Relaxed structures: I-42d CuGaS2(110) on Fm-3m LiCl(100)

2 cells of CuGaS2(110) on 6 of LiCl(100), with [1-10] along [011]; the film is strained by +3.0% and −4.2% in the plane and −0.3% along its normal. The learned potential PET-MAD placed the film on the substrate, for up to three pairs of terminations. DFT then relaxed up to 6 Å on each side of the interface, with the rest of the substrate held and the rest of the film rigid, and the same atoms of each slab alone.

The interface (48 Cl, 24 Cu, 24 Ga, 48 Li and 48 S atoms), relaxed in r2SCAN+rVV10:
192
Lattice="7.1879 0 0 0 10.7818 0 0 0 56" pbc="T T F"
Cl 0.003 3.591 7.257
Cl 3.597 3.591 7.257
Cl 0.003 7.185 7.257
Cl 3.597 7.185 7.257
Cl 0.003 10.779 7.257
Cl 3.597 10.779 7.257
Li 1.8 1.8 7.433
Li 5.394 1.8 7.433
Li 1.8 5.394 7.433
Li 5.394 5.394 7.433
Li 1.8 8.988 7.433
Li 5.394 8.988 7.433
Li 0.009 0.006 9.798
Li 3.603 0.006 9.798
Li 0.009 3.6 9.798
Li 3.603 3.6 9.798
Li 0.009 7.194 9.798
Li 3.603 7.194 9.798
Cl 1.797 1.795 9.863
Cl 5.391 1.795 9.863
Cl 1.797 5.388 9.863
Cl 5.391 5.388 9.863
Cl 1.797 8.982 9.863
Cl 5.391 8.982 9.863
Cl 0 0 12.382
Cl 3.594 0 12.382
Li 1.797 1.797 12.382
Li 5.391 1.797 12.382
Cl 0 3.594 12.382
Cl 3.594 3.594 12.382
Li 1.797 5.391 12.382
Li 5.391 5.391 12.382
Cl 0 7.188 12.382
Cl 3.594 7.188 12.382
Li 1.797 8.985 12.382
Li 5.391 8.985 12.382
Li 0 0 14.923
Li 3.594 0 14.923
Cl 1.797 1.797 14.923
Cl 5.391 1.797 14.923
Li 0 3.594 14.923
Li 3.594 3.594 14.923
Cl 1.797 5.391 14.923
Cl 5.391 5.391 14.923
Li 0 7.188 14.923
Li 3.594 7.188 14.923
Cl 1.797 8.985 14.923
Cl 5.391 8.985 14.923
Cl 0 0 17.465
Cl 3.594 0 17.465
Li 1.797 1.797 17.465
Li 5.391 1.797 17.465
Cl 0 3.594 17.465
Cl 3.594 3.594 17.465
Li 1.797 5.391 17.465
Li 5.391 5.391 17.465
Cl 0 7.188 17.465
Cl 3.594 7.188 17.465
Li 1.797 8.985 17.465
Li 5.391 8.985 17.465
Li 0 0 20.006
Li 3.594 0 20.006
Cl 1.797 1.797 20.006
Cl 5.391 1.797 20.006
Li 0 3.594 20.006
Li 3.594 3.594 20.006
Cl 1.797 5.391 20.006
Cl 5.391 5.391 20.006
Li 0 7.188 20.006
Li 3.594 7.188 20.006
Cl 1.797 8.985 20.006
Cl 5.391 8.985 20.006
Li 1.808 5.369 22.391
Li 1.804 1.787 22.528
Li 5.384 1.777 22.52
Cl 0.001 10.724 22.458
Cl 3.596 10.738 22.458
Cl 0.021 3.632 22.58
Cl 3.57 3.621 22.596
Cl 3.578 7.12 22.637
Li 1.805 8.937 22.592
Li 5.386 8.956 22.552
Li 5.376 5.368 22.717
Cl 0.018 7.119 22.662
Li 3.555 0.013 24.889
Cl 1.776 1.696 24.934
Cl 5.42 1.685 24.934
Li 0.047 10.758 24.879
Cl 1.834 8.96 25.048
Li 7.112 3.407 25.083
Cl 5.373 9.069 25.085
Li 3.692 3.357 25.261
Cl 5.369 5.349 25.271
Li 3.723 7.271 25.302
Li 7.044 7.277 25.286
Cl 1.732 5.096 26.016
S 3.607 2.567 27.743
S 0.107 7.86 27.772
S 7.176 2.587 27.912
S 3.641 7.894 27.953
Ga 1.862 3.853 28.054
Cu 1.804 9.047 28.45
Ga 5.557 8.951 28.419
Cu 5.325 3.682 28.461
Cu 3.649 1.437 29.697
Ga 0.054 1.299 29.772
S 1.751 5.28 29.834
Ga 3.571 6.608 29.845
Cu 0.032 6.794 29.757
S 1.898 10.741 29.83
S 5.394 10.719 29.791
S 5.457 5.345 29.874
Cu 5.417 9.394 31.65
S 0.053 2.569 31.689
S 3.637 2.587 31.676
Cu 1.837 3.967 31.692
Ga 5.447 3.966 31.699
S 0.034 8.005 31.691
S 3.639 7.978 31.692
Ga 1.849 9.382 31.686
Cu 0.044 1.298 33.557
Ga 3.642 1.272 33.558
S 1.856 5.282 33.554
S 5.423 5.286 33.559
Ga 0.048 6.663 33.558
Cu 3.638 6.689 33.557
S 1.829 10.677 33.559
S 5.45 10.673 33.554
S 0.033 2.589 35.426
S 3.653 2.588 35.432
Ga 1.844 3.967 35.429
Cu 5.435 3.994 35.424
S 0.059 7.979 35.432
S 3.627 7.98 35.426
Cu 1.841 9.385 35.424
Ga 5.438 9.358 35.429
Ga 0.048 1.272 37.298
Cu 3.638 1.298 37.298
S 1.829 5.286 37.3
S 5.45 5.282 37.294
Cu 0.044 6.689 37.298
Ga 3.642 6.663 37.298
S 1.856 10.673 37.294
S 5.423 10.677 37.3
S 0.059 2.588 39.172
S 3.627 2.589 39.166
Cu 1.841 3.994 39.165
Ga 5.438 3.967 39.169
S 0.033 7.98 39.166
S 3.653 7.979 39.172
Ga 1.844 9.358 39.169
Cu 5.435 9.385 39.165
Cu 0.044 1.298 41.038
Ga 3.642 1.272 41.038
S 1.856 5.282 41.035
S 5.423 5.286 41.04
Ga 0.048 6.663 41.038
Cu 3.638 6.689 41.038
S 1.829 10.677 41.04
S 5.45 10.673 41.035
S 0.033 2.589 42.907
S 3.653 2.588 42.912
Ga 1.844 3.967 42.91
Cu 5.435 3.994 42.905
S 0.059 7.979 42.912
S 3.627 7.98 42.907
Cu 1.841 9.385 42.905
Ga 5.438 9.358 42.91
Ga 0.071 1.284 44.776
Cu 3.63 1.292 44.794
S 1.844 5.295 44.794
S 5.446 5.267 44.766
Cu 0.036 6.683 44.794
Ga 3.665 6.675 44.776
S 1.852 10.658 44.766
S 5.438 10.686 44.794
S 0.093 2.654 46.605
Ga 5.39 3.925 46.645
S 3.687 8.045 46.605
Ga 1.796 9.316 46.645
S 3.537 2.622 46.651
S 7.131 8.013 46.651
Cu 1.804 4.237 46.839
Cu 5.397 9.628 46.839
Ga 3.77 0.816 47.979
Cu 7.174 0.927 47.955
Ga 0.176 6.207 47.979
Cu 3.58 6.318 47.955
S 5.442 5.207 48.508
S 1.848 10.598 48.508
S 1.894 5.263 48.864
S 5.488 10.654 48.864

The strained slab of I-42d CuGaS2(110) alone (24 Cu, 24 Ga and 48 S atoms), relaxed in r2SCAN+rVV10:
96
Lattice="7.1879 0 0 0 10.7818 0 0 0 34.56" pbc="T T F"
S 3.688 2.492 6.647
S 0.094 7.883 6.647
S 0.041 2.448 6.99
S 3.635 7.839 6.99
Ga 1.967 3.451 7.521
Cu 5.368 3.555 7.54
Ga 5.561 8.842 7.52
Cu 1.774 8.946 7.54
Cu 3.602 1.448 8.664
Cu 0.008 6.839 8.664
Ga 7.185 1.167 8.859
S 1.735 5.249 8.864
S 5.479 5.277 8.9
Ga 3.591 6.558 8.859
S 5.329 10.64 8.864
S 1.885 10.668 8.9
S 0.047 2.499 10.744
S 3.635 2.528 10.716
Cu 1.823 3.915 10.717
Ga 5.453 3.909 10.739
S 0.041 7.919 10.716
S 3.641 7.89 10.744
Ga 1.859 9.3 10.739
Cu 5.417 9.306 10.717
Cu 0.037 1.228 12.605
Ga 3.635 1.202 12.606
S 1.849 5.212 12.602
S 5.417 5.216 12.607
Ga 0.041 6.593 12.606
Cu 3.631 6.619 12.605
S 1.823 10.607 12.607
S 5.443 10.603 12.602
S 0.026 2.519 14.474
S 3.647 2.518 14.48
Ga 1.837 3.897 14.477
Cu 5.428 3.924 14.472
S 0.053 7.909 14.48
S 3.62 7.91 14.474
Cu 1.835 9.315 14.472
Ga 5.431 9.288 14.477
Ga 0.041 1.202 16.346
Cu 3.631 1.228 16.346
S 1.823 5.216 16.348
S 5.443 5.212 16.342
Cu 0.037 6.619 16.346
Ga 3.635 6.593 16.346
S 1.849 10.603 16.342
S 5.417 10.607 16.348
S 0.053 2.518 18.22
S 3.62 2.519 18.214
Cu 1.835 3.924 18.213
Ga 5.431 3.897 18.218
S 0.026 7.91 18.214
S 3.647 7.909 18.22
Ga 1.837 9.288 18.218
Cu 5.428 9.315 18.213
Cu 0.037 1.228 20.086
Ga 3.635 1.202 20.086
S 1.849 5.212 20.083
S 5.417 5.216 20.088
Ga 0.041 6.593 20.086
Cu 3.631 6.619 20.086
S 1.823 10.607 20.088
S 5.443 10.603 20.083
S 0.026 2.519 21.954
S 3.647 2.518 21.96
Ga 1.837 3.897 21.958
Cu 5.428 3.924 21.953
S 0.053 7.909 21.96
S 3.62 7.91 21.954
Cu 1.835 9.315 21.953
Ga 5.431 9.288 21.958
Ga 0.064 1.214 23.824
Cu 3.623 1.222 23.842
S 1.838 5.225 23.842
S 5.439 5.197 23.814
Cu 0.029 6.613 23.842
Ga 3.658 6.605 23.824
S 1.845 10.588 23.814
S 5.431 10.616 23.842
S 0.087 2.584 25.653
S 3.531 2.552 25.699
Ga 5.383 3.855 25.693
S 7.125 7.943 25.699
S 3.681 7.975 25.653
Ga 1.79 9.246 25.693
Cu 1.797 4.168 25.887
Cu 5.391 9.559 25.887
Ga 3.763 0.746 27.027
Cu 7.167 0.857 27.003
Ga 0.169 6.137 27.027
Cu 3.573 6.248 27.003
S 5.436 5.137 27.556
S 1.842 10.528 27.556
S 1.887 5.193 27.912
S 5.481 10.584 27.912
